Relaxed surfaces of Hf6TiN8 (Fm-3m)

Miller indices refer to the conventional cell with roughly a = 8.9 Å. A slab's termination, or an adsorbate's site, needn't be the most stable one. Unless it was free, the lattice is the bulk crystal's, which may come from another functional.

A (100) slab (12 Hf, 16 N and 2 Ti atoms), relaxed in RPBE with the first 15 atoms held:
30
Lattice="6.3779 0 0 0 6.3779 0 0 0 21.8781" pbc="T T F"
Hf 3.189 0 9.868
N 1.675 1.675 9.868
N 4.703 1.675 9.868
Hf 0 3.189 9.868
Ti 3.189 3.189 9.868
N 1.675 4.703 9.868
N 4.703 4.703 9.868
N 3.189 3.189 12.01
N 3.189 0 12.123
Hf 1.594 1.594 12.123
Hf 4.783 1.594 12.123
N 0 3.189 12.123
Hf 1.594 4.783 12.123
Hf 4.783 4.783 12.123
N 0 0 12.236
N 0 0 7.416
N 3.189 0 7.576
N 0 3.189 7.576
N 3.189 3.189 7.556
Hf 1.579 1.579 7.76
Hf 4.799 1.579 7.76
Hf 1.579 4.799 7.76
Hf 4.799 4.799 7.76
Ti 0 0 14.234
Hf 3.189 0 14.299
N 1.465 1.465 14.33
N 4.913 1.465 14.33
Hf 0 3.189 14.299
N 1.465 4.913 14.33
N 4.913 4.913 14.33

A (100) slab (12 Hf, 16 N and 2 Ti atoms), relaxed in RPBE with the first 15 atoms held:
30
Lattice="6.3779 0 0 0 6.3779 0 0 0 21.8781" pbc="T T F"
N 0 0 6.166
N 3.189 0 6.326
N 0 3.189 6.326
N 3.189 3.189 6.306
Hf 1.579 1.579 6.51
Hf 4.799 1.579 6.51
Hf 1.579 4.799 6.51
Hf 4.799 4.799 6.51
Hf 3.189 0 8.618
N 1.675 1.675 8.618
N 4.703 1.675 8.618
Hf 0 3.189 8.618
Ti 3.189 3.189 8.618
N 1.675 4.703 8.618
N 4.703 4.703 8.618
Hf 1.619 1.619 10.848
Hf 4.759 1.619 10.848
N 3.189 3.189 10.785
Hf 1.619 4.759 10.848
Hf 4.759 4.759 10.848
N 0 0 10.976
N 3.189 0 10.966
N 0 3.189 10.966
Ti 0 0 12.946
Hf 3.189 0 13.086
N 1.465 1.465 13.077
N 4.912 1.465 13.077
Hf 0 3.189 13.086
N 1.465 4.912 13.077
N 4.912 4.912 13.077

A (100) slab (12 Hf, 16 N and 2 Ti atoms), relaxed in RPBE with the first 15 atoms held:
30
Lattice="6.3779 0 0 0 6.3779 0 0 0 21.8781" pbc="T T F"
Hf 3.189 0 6.329
N 1.465 1.465 6.298
N 4.913 1.465 6.298
Hf 0 3.189 6.329
N 1.465 4.913 6.298
N 4.913 4.913 6.298
Ti 0 0 6.394
N 0 0 8.392
N 3.189 0 8.505
Hf 1.594 1.594 8.505
Hf 4.783 1.594 8.505
N 0 3.189 8.505
Hf 1.594 4.783 8.505
Hf 4.783 4.783 8.505
N 3.189 3.189 8.618
Hf 3.189 0 10.729
Hf 0 3.189 10.729
Ti 3.189 3.189 10.735
N 1.65 1.65 10.8
N 4.728 1.65 10.8
N 1.65 4.728 10.8
N 4.728 4.728 10.8
Hf 1.577 1.577 12.883
Hf 4.801 1.577 12.883
Hf 1.577 4.801 12.883
Hf 4.801 4.801 12.883
N 3.189 0 13.047
N 0 3.189 13.047
N 3.189 3.189 13.068
N 0 0 13.238

A (100) slab with H added as an adsorbate (1 H, 12 Hf, 16 N and 2 Ti atoms), relaxed in RPBE with the first 15 atoms held:
31
Lattice="6.3779 0 0 0 6.3779 0 0 0 21.8781" pbc="T T F"
N 0 0 6.166
N 3.189 0 6.326
N 0 3.189 6.326
N 3.189 3.189 6.306
Hf 1.579 1.579 6.51
Hf 4.799 1.579 6.51
Hf 1.579 4.799 6.51
Hf 4.799 4.799 6.51
Hf 3.189 0 8.618
N 1.675 1.675 8.618
N 4.703 1.675 8.618
Hf 0 3.189 8.618
Ti 3.189 3.189 8.618
N 1.675 4.703 8.618
N 4.703 4.703 8.618
N 3.19 3.187 10.761
Hf 1.593 1.626 10.878
Hf 4.786 1.626 10.878
N 0 3.189 10.924
Hf 1.594 4.75 10.888
Hf 4.785 4.75 10.889
N 3.189 0.003 10.98
N 0.001 6.371 10.976
Ti 0.001 6.337 12.973
Hf 3.188 0.005 13.112
N 1.462 1.474 13.063
N 4.919 1.475 13.063
N 1.479 4.949 13.053
N 4.901 4.949 13.053
Hf 6.377 3.103 13.393
H 0 3.154 15.269

A (100) slab with H added as an adsorbate (1 H, 12 Hf, 16 N and 2 Ti atoms), relaxed in RPBE with the first 15 atoms held:
31
Lattice="6.3779 0 0 0 6.3779 0 0 0 21.8781" pbc="T T F"
Hf 3.189 0 6.329
N 1.465 1.465 6.298
N 4.913 1.465 6.298
Hf 0 3.189 6.329
N 1.465 4.913 6.298
N 4.913 4.913 6.298
Ti 0 0 6.394
N 0 0 8.392
N 3.189 0 8.505
Hf 1.594 1.594 8.505
Hf 4.783 1.594 8.505
N 0 3.189 8.505
Hf 1.594 4.783 8.505
Hf 4.783 4.783 8.505
N 3.189 3.189 8.618
Hf 3.145 0.029 10.737
Hf 0.029 3.144 10.737
N 4.717 1.647 10.813
N 1.676 1.676 10.796
Ti 3.155 3.155 10.757
N 1.647 4.717 10.813
N 4.712 4.712 10.788
Hf 4.793 1.573 12.897
Hf 1.574 4.793 12.897
Hf 4.804 4.803 12.855
N 3.212 3.212 12.966
N 6.364 3.186 13.025
N 3.186 6.364 13.025
Hf 1.557 1.557 13.165
N 6.365 6.364 13.204
H 1.78 1.78 15.048
